Relaxed point defects in Na2ZrO3 (C2/c)

Each is one defect in a periodic cell, named by the atoms that it adds and removes. Nearby atoms may have rearranged, and its site needn't be the most stable one. Unless it was free, the lattice is the bulk crystal's, which may come from another functional.

O in place of one Zr atom (Na20O31Zr9, charge -2), loosely relaxed in r2SCAN:
60
Lattice="0 9.5102 0 8.2065 0 -4.9455 -6.6086 4.7551 -5.2592" pbc="T T T"
O 1.099 9.888 -9.63
Na 1.076 7.033 -8.878
Na 1.042 13.375 -8.931
O 2.293 5.448 -7.684
O -1.007 7.118 -7.717
O -0.908 10.138 -7.612
O -1.329 13.62 -7.623
O 4.679 4.18 -7.456
O 2.082 12.104 -7.417
O 1.706 8.575 -7.315
Zr -0.054 8.762 -6.554
Na -2.901 10.256 -6.611
Na -0.022 11.946 -6.532
Zr -3.087 13.407 -6.462
Na 5.778 2.466 -6.366
Na -0.036 5.536 -6.416
Na -3.004 7.234 -6.424
Na 2.725 10.3 -6.368
Zr 2.89 3.933 -6.293
Na 6.033 5.589 -6.266
Zr 5.732 8.729 -6.31
Na 2.91 7.189 -6.205
O -5.119 7.109 -5.255
O -4.815 13.6 -5.258
O 6.6 7.426 -5.216
O -1.868 8.822 -5.207
O -5.715 10.06 -5.181
O -2.189 11.913 -5.197
O 7.098 3.967 -5.085
O 1.136 4.132 -5.09
O -2.47 5.416 -5.087
O 4.03 8.933 -5.089
O 3.823 2.418 -4.992
O 0.48 10.212 -5.045
O 6.407 0.76 -4.932
O 0.79 7.061 -4.939
O 3.477 5.497 -4.841
Zr -1.328 10.304 -3.975
Na 1.744 2.238 -3.883
Na -1.183 3.997 -3.94
Zr -4.185 5.633 -3.878
Na -1.254 7.058 -3.871
Na -4.348 11.806 -3.9
Na 4.808 4.044 -3.803
Zr 1.708 5.689 -3.79
Na 1.702 8.793 -3.816
Zr 4.696 0.896 -3.737
Na 4.88 7.012 -3.745
Na -4.613 8.778 -3.717
O -3.075 10.26 -2.817
O -3.346 7.17 -2.681
O 2.936 0.68 -2.552
O -0.314 2.366 -2.575
O -0.021 5.351 -2.581
O -0.702 8.917 -2.561
O 2.362 4.045 -2.393
O 2.565 7.162 -2.408
Zr 0.671 3.711 -1.427
Na 0.47 0.676 -1.196
Na 0.446 7.208 -1.198

O in place of one Zr atom (Na20O31Zr9, charge -4), loosely relaxed in r2SCAN:
60
Lattice="0 9.5102 0 8.2065 0 -4.9455 -6.6086 4.7551 -5.2592" pbc="T T T"
Na 0.986 7.068 -8.919
Na 0.993 13.324 -8.922
O 2.233 5.439 -7.685
O -1.063 7.112 -7.716
O 4.814 7.148 -7.606
O -0.93 10.138 -7.607
O -1.344 13.62 -7.611
O 4.601 4.159 -7.499
O 2.037 12.099 -7.385
O 1.65 8.559 -7.321
Na -2.917 10.209 -6.601
Zr -0.11 8.76 -6.526
Na -0.054 11.948 -6.492
Zr -3.098 13.39 -6.452
Na 5.729 2.396 -6.411
Na -0.031 5.547 -6.428
Na -3.126 7.304 -6.441
Zr 2.869 3.925 -6.285
Zr 5.721 8.679 -6.29
Na 2.642 10.28 -6.34
Na 5.96 5.521 -6.245
Na 2.835 7.172 -6.183
O -4.727 10.147 -5.514
O 6.903 3.751 -5.285
O -4.858 13.608 -5.285
O -5.175 7.129 -5.173
O 6.533 7.336 -5.182
O -1.825 8.808 -5.183
O -2.155 11.943 -5.205
O 1.099 4.135 -5.121
O -2.514 5.434 -5.079
O 3.989 8.918 -5.093
O 3.779 2.392 -4.99
O 0.5 10.196 -5.048
O 6.361 0.671 -4.896
O 3.477 5.464 -4.853
O 0.774 7.029 -4.927
O -6.056 10.2 -4.828
Na 5.034 4.048 -3.964
Na -1.232 4.02 -3.854
Zr -4.249 5.652 -3.901
Na -1.255 7.056 -3.857
Zr -1.285 10.363 -3.907
Na -4.384 11.762 -3.916
Na 1.661 2.292 -3.777
Na 1.686 8.756 -3.809
Zr 4.641 0.902 -3.728
Zr 1.713 5.594 -3.726
Na 4.799 7.002 -3.716
Na -4.617 8.818 -3.698
O -3.068 10.22 -2.791
O -0.368 2.314 -2.663
O 2.912 0.673 -2.546
O 2.25 4.023 -2.493
O -0.079 5.441 -2.532
O 2.638 7.188 -2.467
O -0.709 8.893 -2.51
Na 0.441 0.782 -1.208
Zr 0.486 3.987 -1.109
Na 0.46 7.196 -1.126

O in place of one Zr atom (Na20O31Zr9, charge -6), loosely relaxed in r2SCAN:
60
Lattice="0 9.5102 0 8.2065 0 -4.9455 -6.6086 4.7551 -5.2592" pbc="T T T"
Na 1.19 12.956 -9.096
Na 1.034 6.998 -8.927
Na 3.574 8.659 -8.396
O -1.02 7.115 -7.781
O -0.89 10.169 -7.671
O 2.239 5.386 -7.64
O 4.839 7.082 -7.551
O -1.397 13.65 -7.587
O 4.645 4.121 -7.422
O 1.726 8.524 -7.346
O 2.043 12.067 -7.305
Na -2.877 10.226 -6.802
Na 0.007 5.543 -6.496
Zr -0.051 8.801 -6.545
Na -0.075 11.973 -6.472
Na 5.854 2.419 -6.408
Zr -3.135 13.431 -6.434
Zr 2.92 3.906 -6.259
Na 6.167 5.513 -6.253
Na -3.225 7.434 -6.332
Na 2.676 10.291 -6.31
Zr 5.665 8.688 -6.234
Na 2.862 7.118 -6.142
O 7.166 3.711 -5.27
O -1.632 8.595 -5.262
O -2.241 11.944 -5.302
O -4.899 13.661 -5.313
O -4.014 9.628 -5.157
O 1.059 4.118 -5.128
O 6.24 7.312 -5.081
O 0.496 10.194 -5.13
O -6.271 10.886 -5.127
O 3.815 2.427 -4.952
O -2.506 5.395 -5.043
O -5.135 7.04 -5.024
O 0.827 7.028 -4.985
O 3.899 8.952 -5.035
O 6.368 0.647 -4.86
O 3.467 5.421 -4.792
Na 5.229 4.086 -4.069
Zr -1.656 10.243 -4.02
Na -4.506 11.59 -4.039
Zr -4.258 5.641 -3.877
Na -1.257 6.998 -3.875
Na 1.691 8.809 -3.871
Na -1.229 3.961 -3.805
Zr 1.637 5.57 -3.757
Zr 4.629 0.938 -3.698
Na 1.489 2.294 -3.727
Na 4.666 7.039 -3.661
O -0.631 2.06 -2.959
O -0.077 5.541 -2.584
O -3.217 10.241 -2.634
O 2.874 0.736 -2.538
O 2.573 7.221 -2.476
O -0.869 8.858 -2.52
O 2.145 4.077 -2.447
Na 0.477 7.497 -1.465
Na 0.287 1.007 -1.228
Zr 0.776 4.512 -0.75

O in place of one Zr atom (Na20O31Zr9, charge -1, atomic moments summing to 0.9 μB), loosely relaxed in r2SCAN:
60
Lattice="0 9.5102 0 8.2065 0 -4.9455 -6.6086 4.7551 -5.2592" pbc="T T T"
O 1.25 9.825 -9.414
Na 1.062 6.977 -8.901
Na 1.04 13.355 -8.936
O 2.284 5.447 -7.687
O -1.011 7.128 -7.717
O -0.903 10.119 -7.611
O -1.336 13.612 -7.635
O 4.671 4.17 -7.459
O 1.709 8.614 -7.434
O 2.074 12.094 -7.415
Na -2.928 10.267 -6.6
Zr -0.135 8.742 -6.518
Na -0.034 11.947 -6.531
Zr -3.085 13.418 -6.469
Na 5.757 2.45 -6.357
Na -0.053 5.521 -6.431
Na -3.019 7.215 -6.426
Na 2.747 10.299 -6.375
Zr 2.877 3.934 -6.293
Na 5.987 5.573 -6.276
Zr 5.759 8.706 -6.307
Na 2.915 7.198 -6.242
O -5.139 7.145 -5.262
O -4.817 13.61 -5.264
O 6.616 7.365 -5.215
O -1.877 8.826 -5.217
O -2.193 11.907 -5.195
O 1.121 4.139 -5.091
O -2.472 5.415 -5.091
O 4.031 8.921 -5.108
O -5.714 10.095 -5.116
O 0.465 10.192 -5.062
O 3.816 2.412 -4.997
O 7.157 4.101 -4.959
O 0.81 7.095 -5.011
O 6.406 0.737 -4.93
O 3.469 5.511 -4.846
Na -1.161 4.009 -3.965
Zr -1.333 10.317 -3.952
Na 1.735 2.233 -3.895
Zr -4.182 5.617 -3.875
Na -1.252 7.053 -3.871
Na -4.33 11.828 -3.891
Na 4.713 4.037 -3.756
Zr 1.712 5.706 -3.816
Na -4.483 8.765 -3.781
Na 1.676 8.799 -3.797
Zr 4.676 0.879 -3.742
Na 4.868 7.011 -3.75
O -3.067 10.251 -2.811
O -3.337 7.157 -2.68
O 2.927 0.682 -2.56
O -0.331 2.384 -2.565
O -0.012 5.366 -2.572
O -0.684 8.913 -2.562
O 2.364 4.053 -2.403
O 2.557 7.159 -2.419
Zr 0.676 3.717 -1.454
Na 0.476 0.694 -1.196
Na 0.464 7.232 -1.217

O in place of one Zr atom (Na20O31Zr9, charge -3, atomic moments summing to 0.9 μB), loosely relaxed in r2SCAN:
60
Lattice="0 9.5102 0 8.2065 0 -4.9455 -6.6086 4.7551 -5.2592" pbc="T T T"
Na 1.016 7.035 -8.894
Na 1.043 13.334 -8.944
Na 3.572 8.783 -8.583
O 2.251 5.437 -7.684
O -1.052 7.108 -7.707
O 4.836 7.147 -7.595
O -0.961 10.133 -7.588
O -1.353 13.612 -7.607
O 4.634 4.165 -7.482
O 2.071 12.088 -7.406
O 1.65 8.601 -7.344
Na -2.988 10.2 -6.561
Zr -0.113 8.752 -6.533
Na -0.043 11.938 -6.528
Zr -3.102 13.392 -6.452
Na 5.742 2.413 -6.384
Na -0.06 5.53 -6.415
Na -3.098 7.274 -6.432
Zr 2.88 3.928 -6.291
Zr 5.729 8.694 -6.284
Na 2.656 10.292 -6.313
Na 5.989 5.526 -6.246
Na 2.845 7.18 -6.197
O -4.907 10.137 -5.334
O -4.85 13.611 -5.269
O 6.95 3.77 -5.201
O -5.157 7.146 -5.192
O 6.566 7.345 -5.188
O -1.863 8.822 -5.169
O -2.189 11.915 -5.181
O 1.106 4.124 -5.126
O -2.507 5.424 -5.083
O 3.999 8.914 -5.083
O 3.793 2.395 -4.986
O 0.482 10.206 -5.036
O -6.278 10.274 -5.016
O 6.374 0.682 -4.886
O 0.785 7.033 -4.94
O 3.475 5.473 -4.843
Na -1.203 4.01 -3.93
Na 4.99 4.047 -3.93
Zr -4.224 5.652 -3.883
Na -1.257 7.055 -3.865
Zr -1.314 10.316 -3.928
Na -4.313 11.818 -3.873
Na 1.697 2.283 -3.811
Zr 1.712 5.61 -3.755
Na 1.701 8.762 -3.826
Zr 4.654 0.902 -3.721
Na 4.815 7.003 -3.711
O -3.064 10.228 -2.773
O -0.329 2.38 -2.6
O -0.077 5.407 -2.574
O 2.908 0.663 -2.545
O 2.254 4.028 -2.453
O -0.69 8.906 -2.515
O 2.59 7.168 -2.435
Zr 0.48 3.847 -1.284
Na 0.485 0.759 -1.216
Na 0.449 7.266 -1.245

O in place of one Zr atom (Na20O31Zr9, charge -5, atomic moments summing to 0.9 μB), loosely relaxed in r2SCAN:
60
Lattice="0 9.5102 0 8.2065 0 -4.9455 -6.6086 4.7551 -5.2592" pbc="T T T"
O 1.917 10.653 -9.941
Na 1.143 13.12 -9.024
Na 1.01 7.028 -8.934
Na 3.54 8.751 -8.469
O 2.232 5.402 -7.665
O -1.038 7.1 -7.738
O 4.816 7.125 -7.578
O -0.905 10.141 -7.632
O -1.377 13.621 -7.601
O 4.615 4.144 -7.469
O 1.674 8.539 -7.317
O 2.038 12.073 -7.322
Na -2.883 10.219 -6.687
Na 0.02 5.524 -6.491
Zr -0.1 8.758 -6.53
Na -0.063 11.951 -6.487
Na 5.802 2.419 -6.411
Na -3.171 7.356 -6.404
Zr -3.118 13.396 -6.436
Zr 2.905 3.906 -6.273
Na 6.033 5.514 -6.265
Zr 5.696 8.697 -6.281
Na 2.637 10.284 -6.3
Na 2.844 7.14 -6.163
O 7.007 3.743 -5.251
O -4.371 9.815 -5.286
O -4.885 13.633 -5.295
O 6.419 7.333 -5.168
O -1.762 8.729 -5.233
O -2.18 11.948 -5.244
O 1.085 4.128 -5.125
O -2.521 5.416 -5.067
O -5.163 7.083 -5.098
O 3.95 8.925 -5.071
O 0.489 10.182 -5.073
O 3.796 2.402 -4.961
O 0.784 7.025 -4.96
O 6.37 0.657 -4.88
O 3.475 5.443 -4.824
Na 5.122 4.054 -4.002
Na -4.464 11.654 -3.987
Zr -4.263 5.661 -3.899
Na -1.268 7.039 -3.88
Zr -1.386 10.336 -3.943
Na 1.598 2.295 -3.753
Na -1.222 4.003 -3.833
Na 1.704 8.769 -3.847
Zr 4.649 0.91 -3.718
Zr 1.675 5.579 -3.745
Na 4.766 7.009 -3.706
O -0.466 2.204 -2.811
O -3.1 10.234 -2.731
O -0.081 5.499 -2.559
O 2.901 0.692 -2.546
O 2.181 4.044 -2.475
O 2.592 7.197 -2.462
O -0.754 8.881 -2.514
Na 0.438 7.385 -1.321
Na 0.388 0.895 -1.224
Zr 0.621 4.279 -0.909

O in place of one Zr atom (Na20O31Zr9, charge +1, atomic moments summing to 0.8 μB), loosely relaxed in r2SCAN:
60
Lattice="0 9.5102 0 8.2065 0 -4.9455 -6.6086 4.7551 -5.2592" pbc="T T T"
O 1.294 9.689 -9.128
Na 1.035 6.866 -8.932
Na 1.024 13.414 -8.931
O 1.676 8.878 -7.946
O 2.275 5.464 -7.667
O -1.013 7.126 -7.713
O -0.92 10.109 -7.606
O -1.359 13.606 -7.65
O 4.662 4.167 -7.434
O 2.045 12.11 -7.431
Na -2.933 10.302 -6.607
Na -3.05 7.183 -6.459
Zr -0.268 8.719 -6.48
Na -0.066 11.95 -6.539
Zr -3.087 13.429 -6.461
Na -0.095 5.503 -6.413
Na 2.769 10.304 -6.426
Na 5.743 2.451 -6.334
Zr 2.872 3.971 -6.278
Na 2.898 7.227 -6.299
Zr 5.76 8.709 -6.317
Na 5.984 5.559 -6.25
O -5.136 7.121 -5.267
O 6.622 7.356 -5.177
O -1.892 8.838 -5.221
O -2.179 11.891 -5.155
O -4.809 13.591 -5.243
O 1.125 4.156 -5.076
O -2.479 5.417 -5.091
O 0.833 7.128 -5.078
O 4.003 8.92 -5.15
O 0.474 10.172 -5.092
O 3.786 2.415 -5.017
O 6.375 0.711 -4.94
O 3.444 5.498 -4.87
O -5.712 10.039 -4.914
O 7.145 4.078 -4.803
Na -4.064 8.728 -4.07
Na 1.741 2.256 -3.891
Na -1.202 4.034 -3.914
Zr -4.191 5.593 -3.871
Na -1.249 7.049 -3.857
Zr -1.254 10.382 -3.928
Na -4.297 11.83 -3.864
Zr 4.651 0.86 -3.756
Na 4.697 4.03 -3.756
Zr 1.658 5.731 -3.79
Na 4.832 7.01 -3.751
Na 1.707 8.797 -3.824
O -3.025 10.24 -2.79
O -3.328 7.157 -2.662
O 2.915 0.669 -2.557
O -0.329 2.385 -2.556
O -0.695 8.907 -2.56
O -0.019 5.386 -2.523
O 2.331 4.076 -2.363
O 2.55 7.155 -2.439
Zr 0.661 3.719 -1.408
Na 0.554 0.668 -1.251
Na 0.487 7.217 -1.15

Na in place of one O atom (Na21O29Zr10, charge +1), loosely relaxed in r2SCAN:
60
Lattice="0 9.5102 0 8.2065 0 -4.9455 -6.6086 4.7551 -5.2592" pbc="T T T"
Na 0.881 6.94 -9.022
Zr 0.914 10.506 -8.952
Na 0.99 13.573 -8.951
Na 2.909 8.433 -8.109
O 2.215 5.45 -7.653
O -1.019 7.122 -7.692
O -0.715 10.154 -7.745
O 4.815 7.197 -7.623
O 1.869 11.937 -7.621
O -1.384 13.607 -7.642
O 4.539 4.113 -7.481
Na -2.809 10.299 -6.693
Na -3.082 7.193 -6.527
Na -0.095 5.474 -6.42
Na 5.846 5.546 -6.355
Zr -0.14 8.549 -6.393
Na -0.133 11.997 -6.388
Zr -3.098 13.398 -6.442
Na 5.741 2.474 -6.324
Zr 2.806 3.897 -6.297
Zr 5.762 8.716 -6.339
Na 2.883 7.097 -6.081
Na 2.558 10.324 -6.137
O -1.795 8.9 -5.267
O -4.853 13.609 -5.269
O -5.18 7.168 -5.156
O -2.173 11.902 -5.173
O 1.075 4.096 -5.104
O -2.524 5.424 -5.087
O 0.773 7.119 -5.085
O 4.013 8.869 -5.129
O 6.333 0.674 -4.951
O 3.717 2.38 -5.022
O 6.96 4.133 -5.005
O 6.645 7.19 -4.999
O -5.509 10.101 -5.011
O 0.502 10.2 -5.004
O 3.42 5.36 -4.88
Na -3.708 8.85 -4.516
Na -1.222 4.033 -3.902
Na 4.835 3.981 -3.859
Zr -4.253 5.577 -3.911
Na -1.257 7.031 -3.859
Zr -1.189 10.421 -3.878
Na -4.259 11.761 -3.899
Zr 4.598 0.827 -3.761
Na 4.637 7.066 -3.759
Na 1.706 2.318 -3.733
Zr 1.683 5.581 -3.716
Na 1.62 8.747 -3.739
O -3.023 10.144 -2.785
O 2.892 0.656 -2.557
O -0.076 5.428 -2.568
O -0.374 2.404 -2.533
O 2.591 7.135 -2.483
O -0.673 8.876 -2.507
O 2.258 4.123 -2.322
Na 0.594 0.765 -1.282
Zr 0.486 3.908 -1.207
Na 0.548 7.249 -1.229

Na in place of one O atom (Na21O29Zr10, charge +3), loosely relaxed in r2SCAN:
60
Lattice="0 9.5102 0 8.2065 0 -4.9455 -6.6086 4.7551 -5.2592" pbc="T T T"
Zr 1.135 10.628 -9.146
Na 0.826 7.038 -9.001
Na 0.926 13.636 -8.919
Na 2.942 8.498 -8.056
O -1.064 7.119 -7.669
O 1.862 11.971 -7.665
O -1.391 13.592 -7.688
O 2.191 5.508 -7.621
O 4.784 7.212 -7.613
O 0.978 9.247 -7.63
O 4.522 4.136 -7.492
Na -3.125 7.186 -6.569
Na -0.079 5.425 -6.455
Zr -3.097 13.446 -6.461
Zr 5.729 8.752 -6.368
Na 5.706 2.491 -6.347
Zr 2.822 3.921 -6.291
Na 5.793 5.564 -6.344
Na -3.314 10.359 -6.329
Na -0.108 12.061 -6.349
Zr -0.162 8.392 -6.215
Na 2.919 7.058 -6.079
Na 2.447 10.37 -6.149
O -1.857 8.932 -5.386
O -4.867 13.611 -5.286
O 3.941 8.914 -5.21
O -2.154 11.925 -5.192
O 1.095 4.093 -5.105
O -2.554 5.456 -5.102
O 0.786 7.072 -5.055
O -5.257 7.188 -5.126
O -5.385 10.161 -5.074
O 6.302 0.7 -4.979
O 3.706 2.395 -5.037
O 6.991 4.218 -5.03
O 6.639 7.198 -4.985
O 0.435 10.145 -5.036
O 3.471 5.352 -4.852
Na -3.675 8.665 -4.473
Na -1.241 4.065 -3.917
Zr -4.306 5.572 -3.926
Zr -1.237 10.459 -3.897
Na -4.201 11.84 -3.879
Zr 4.572 0.852 -3.791
Na 1.693 2.288 -3.752
Na 4.858 3.963 -3.838
Na -1.295 6.956 -3.783
Na 4.537 7.165 -3.832
Zr 1.717 5.533 -3.685
Na 1.615 8.749 -3.728
O -3.065 10.133 -2.847
O 2.88 0.651 -2.58
O -0.4 2.399 -2.559
O -0.06 5.42 -2.561
O -0.724 8.884 -2.56
O 2.594 7.128 -2.503
O 2.239 4.076 -2.325
Na 0.54 7.342 -1.357
Na 0.517 0.751 -1.26
Zr 0.448 3.838 -1.271

Na in place of one O atom (Na21O29Zr10, charge +2, atomic moments summing to 0.4 μB), loosely relaxed in r2SCAN:
60
Lattice="0 9.5102 0 8.2065 0 -4.9455 -6.6086 4.7551 -5.2592" pbc="T T T"
Na 0.872 6.917 -9.034
Zr 0.893 10.595 -9.024
Na 0.988 13.595 -8.939
Na 2.918 8.475 -8.11
O -1.007 7.123 -7.691
O -0.618 10.114 -7.731
O -1.383 13.597 -7.658
O 2.209 5.463 -7.639
O 4.797 7.209 -7.617
O 1.864 11.909 -7.631
O 4.53 4.115 -7.48
Na -2.787 10.298 -6.703
Na -3.093 7.172 -6.534
Na -0.093 5.466 -6.418
Na 5.839 5.537 -6.365
Zr 5.742 8.738 -6.371
Na -0.124 12.007 -6.384
Zr -3.095 13.402 -6.446
Na 5.73 2.485 -6.323
Zr 2.814 3.908 -6.279
Zr -0.18 8.538 -6.339
Na 2.894 7.073 -6.082
Na 2.548 10.351 -6.118
O -1.787 8.837 -5.277
O -4.855 13.607 -5.27
O 3.987 8.879 -5.164
O -2.157 11.883 -5.172
O 1.081 4.095 -5.093
O -2.527 5.42 -5.087
O 0.786 7.124 -5.091
O -5.203 7.176 -5.133
O 6.322 0.666 -4.964
O 3.717 2.385 -5.017
O 6.967 4.136 -4.974
O 6.664 7.187 -5.006
O -5.519 10.093 -4.967
O 0.493 10.172 -5.032
O 3.431 5.352 -4.865
Na -3.702 8.843 -4.549
Na -1.217 4.039 -3.905
Na 4.852 3.98 -3.852
Zr -4.261 5.574 -3.914
Zr -1.181 10.451 -3.862
Na -4.256 11.773 -3.904
Zr 4.597 0.826 -3.763
Na -1.265 7.011 -3.836
Na 4.609 7.083 -3.775
Na 1.712 2.319 -3.723
Zr 1.686 5.572 -3.701
Na 1.617 8.744 -3.73
O -3.029 10.145 -2.817
O 2.893 0.648 -2.56
O -0.376 2.396 -2.538
O -0.075 5.424 -2.548
O 2.6 7.127 -2.483
O -0.683 8.884 -2.517
O 2.258 4.123 -2.294
Na 0.585 0.762 -1.274
Na 0.566 7.269 -1.263
Zr 0.484 3.905 -1.198

Na in place of one Zr atom (Na21O30Zr9, charge -3), loosely relaxed in r2SCAN:
60
Lattice="0 9.5102 0 8.2065 0 -4.9455 -6.6086 4.7551 -5.2592" pbc="T T T"
Na 1.03 7.067 -8.942
Na 1.027 10.384 -8.94
Na 1.039 13.441 -8.949
O 2.268 5.429 -7.716
O -1.043 7.104 -7.727
O -0.904 10.139 -7.617
O -1.333 13.608 -7.633
O 4.625 4.124 -7.521
O 2.031 12.037 -7.491
O 1.639 8.678 -7.426
Na -3.074 7.264 -6.468
Zr -0.106 8.737 -6.497
Na -3.076 10.22 -6.468
Na -0.067 11.96 -6.459
Zr -3.073 13.378 -6.466
Na -0.086 5.526 -6.41
Na 2.773 10.263 -6.37
Na 5.827 2.445 -6.34
Zr 2.877 3.893 -6.346
Na 5.894 5.511 -6.257
Na 2.84 7.202 -6.283
Zr 5.793 8.652 -6.275
O -5.248 10.14 -5.319
O -4.817 13.608 -5.299
O 7.026 3.925 -5.196
O 1.125 4.113 -5.167
O -5.102 7.103 -5.21
O -1.853 8.816 -5.181
O -2.175 11.915 -5.191
O -2.471 5.414 -5.106
O 6.637 7.282 -5.133
O 4.043 8.879 -5.102
O 3.789 2.374 -5.022
O 0.802 7.06 -5.008
O 0.5 10.18 -5.045
O 6.403 0.674 -4.906
O 3.48 5.457 -4.939
Na 4.835 4.028 -3.856
Zr -4.209 5.642 -3.926
Na -1.229 7.048 -3.868
Zr -1.264 10.36 -3.882
Na -4.293 11.761 -3.948
Zr 4.672 0.885 -3.75
Na 1.693 2.29 -3.809
Na -1.25 3.995 -3.848
Zr 1.725 5.602 -3.794
Na -4.36 8.785 -3.833
Na 1.712 8.751 -3.825
Na 4.756 7.007 -3.729
O -0.341 2.307 -2.667
O -3.327 7.132 -2.656
O -3.018 10.213 -2.738
O 2.934 0.659 -2.57
O -0.04 5.427 -2.63
O 2.312 4.058 -2.495
O 2.637 7.16 -2.485
O -0.661 8.871 -2.51
Na 0.563 0.772 -1.279
Zr 0.567 3.981 -1.179
Na 0.53 7.207 -1.222

Zr in place of one O atom (Na20O29Zr11, charge +2), loosely relaxed in r2SCAN:
60
Lattice="0 9.5102 0 8.2065 0 -4.9455 -6.6086 4.7551 -5.2592" pbc="T T T"
Na 0.951 6.968 -8.853
Zr 0.998 10.556 -8.935
Na 0.928 13.576 -8.851
O -0.49 10.048 -7.692
O 2.196 5.391 -7.558
O -1.078 7.175 -7.627
O -1.376 13.598 -7.592
O 4.872 7.087 -7.533
O 1.873 11.907 -7.549
O 4.53 4.07 -7.344
Na -0.116 5.465 -6.389
Na -3.156 7.156 -6.434
Zr -3.104 13.424 -6.387
Na 5.726 2.406 -6.314
Na 5.935 5.523 -6.346
Zr -0.225 8.533 -6.256
Zr 5.683 8.694 -6.273
Na -0.151 11.979 -6.343
Zr 2.799 3.875 -6.204
Na 2.838 7.114 -6.117
Na 2.587 10.23 -6.15
Na -3.6 10.456 -5.925
O -2.002 8.86 -5.279
O -4.858 13.53 -5.238
O -5.207 7.09 -5.127
O -2.161 11.89 -5.115
O 3.685 2.327 -4.972
O 1.03 4.082 -5.045
O 7.048 4.131 -4.963
O -2.546 5.401 -5.03
O 0.721 7.105 -5.021
O 3.997 8.846 -5.018
O 0.427 10.108 -4.981
O 6.319 0.704 -4.882
O 6.695 7.149 -4.915
O -5.412 10.102 -4.917
O 3.424 5.314 -4.727
Na 5.103 3.827 -4.12
Na -1.257 4.006 -3.844
Zr -4.291 5.548 -3.826
Na -1.328 6.988 -3.802
Zr -1.244 10.41 -3.824
Na -4.282 11.879 -3.764
Zr 4.59 0.825 -3.7
Na 1.683 2.265 -3.697
Zr 1.567 5.58 -3.707
Na 4.639 7.122 -3.75
Zr -4.384 8.613 -3.74
Na 1.656 8.717 -3.696
O -3.134 10.133 -2.845
O 2.871 0.631 -2.497
O -0.419 2.341 -2.509
O -0.118 5.411 -2.516
O -0.767 8.851 -2.499
Na 4.06 5.018 -2.449
O 2.611 7.037 -2.421
O 2.178 4.083 -2.276
Na 0.483 7.297 -1.258
Na 0.47 0.689 -1.16
Zr 0.475 3.808 -1.192

Zr in place of one O atom (Na20O29Zr11, charge +4), loosely relaxed in r2SCAN:
60
Lattice="0 9.5102 0 8.2065 0 -4.9455 -6.6086 4.7551 -5.2592" pbc="T T T"
Zr 0.914 10.583 -8.988
Na 0.862 7.041 -8.945
Na 0.794 13.6 -8.791
Zr 3.466 8.791 -8.525
O -1.073 7.205 -7.674
O 4.713 7.27 -7.658
O -1.422 13.647 -7.66
O 2.14 5.43 -7.641
O 1.814 11.91 -7.621
O 1.747 8.83 -7.55
O 4.478 4.089 -7.447
Na -3.228 7.35 -6.951
Zr -3.133 13.447 -6.484
Na -0.177 5.527 -6.386
Zr -0.156 8.614 -6.384
Na -0.221 12.048 -6.388
Na 5.68 2.521 -6.288
Na 5.655 5.57 -6.267
Na -3.355 10.352 -6.338
Zr 2.72 3.897 -6.232
Na 2.763 7.169 -6.164
Zr 5.786 8.745 -6.209
Na 2.476 10.358 -6.054
O -1.864 9.065 -5.419
O -4.951 13.614 -5.285
O 4 8.933 -5.155
O 1.015 4.13 -5.106
O -2.599 5.352 -5.068
O 0.739 7.175 -5.078
O -5.084 7.33 -5.052
O -2.243 11.938 -5.135
O 6.332 0.73 -4.956
O 3.663 2.429 -4.974
O 6.973 4.214 -4.992
O 6.58 7.201 -4.956
O -5.383 10.11 -4.988
O 0.409 10.231 -5.031
O 3.377 5.42 -4.919
Na -2.781 7.379 -4.825
Na -1.248 4.071 -3.924
Zr -4.394 5.395 -3.861
Zr -1.297 10.476 -3.949
Na -4.285 11.862 -3.884
Zr 4.554 0.885 -3.763
Na 1.582 2.322 -3.776
Na 4.784 4.085 -3.815
Zr 1.685 5.642 -3.75
Na 4.491 7.127 -3.754
Na 1.533 8.803 -3.706
Na -0.985 7.08 -3.601
O -3.252 10.044 -2.863
O 2.845 0.678 -2.588
O -0.451 2.439 -2.526
O -0.12 5.469 -2.528
O 2.513 7.172 -2.482
O -0.782 8.967 -2.511
O 2.142 4.161 -2.398
Zr 0.369 3.939 -1.333
Na 0.476 0.813 -1.232
Na 0.533 7.286 -1.189

Zr in place of one O atom (Na20O29Zr11, charge +6), loosely relaxed in r2SCAN:
60
Lattice="0 9.5102 0 8.2065 0 -4.9455 -6.6086 4.7551 -5.2592" pbc="T T T"
Na 0.77 7.1 -8.965
Zr 0.959 10.575 -8.998
Na 0.917 13.604 -8.737
O 2.687 6.926 -8.038
O -0.276 9.787 -7.661
O -1.096 7.05 -7.599
O -1.383 13.497 -7.599
Na -2.428 10.058 -7.481
O 1.852 11.891 -7.523
O 4.267 4.184 -7.361
Na -3.158 7.153 -6.641
Zr -3.121 13.35 -6.45
Na 5.704 2.419 -6.298
Na 5.821 5.5 -6.336
Na -0.151 11.893 -6.325
Na -0.351 5.393 -6.211
Zr 5.86 8.708 -6.194
Na 2.528 10.124 -6.151
Zr -0.414 8.384 -6.126
Zr 2.805 3.655 -5.997
Na 2.936 7.09 -5.952
Na -3.835 10.479 -5.884
O -4.939 7.247 -5.455
O -2.195 8.763 -5.171
O -4.922 13.553 -5.187
O 1.033 4.06 -5.078
O 0.724 7.084 -5.058
O 4.057 8.855 -5.119
O -2.238 11.823 -5.139
O 7.019 4.165 -5.017
O -2.548 5.364 -5.031
O 0.299 10.026 -4.993
O 6.376 0.696 -4.864
O 3.672 2.255 -4.936
O 6.702 7.18 -4.91
O 3.442 5.251 -4.743
O -5.434 9.885 -4.651
Na 5.063 3.816 -3.972
Na -1.164 3.982 -3.954
Zr -4.238 5.463 -3.939
Zr -4.205 8.372 -3.869
Na 4.58 7.124 -3.833
Zr -1.316 10.405 -3.819
Zr 4.609 0.73 -3.674
Zr 1.638 5.56 -3.688
Na -1.231 6.932 -3.716
Na -4.313 11.822 -3.691
Na 1.638 2.17 -3.634
Na 1.521 8.718 -3.648
O -3.198 9.979 -2.794
O -3.076 7.225 -2.613
O 2.884 0.545 -2.533
O -0.466 2.365 -2.53
O -0.087 5.412 -2.506
O -0.694 8.928 -2.479
O 2.597 7.064 -2.424
O 2.225 4.174 -2.307
Zr 0.413 3.796 -1.309
Na 0.472 7.345 -1.291
Na 0.539 0.747 -1.201
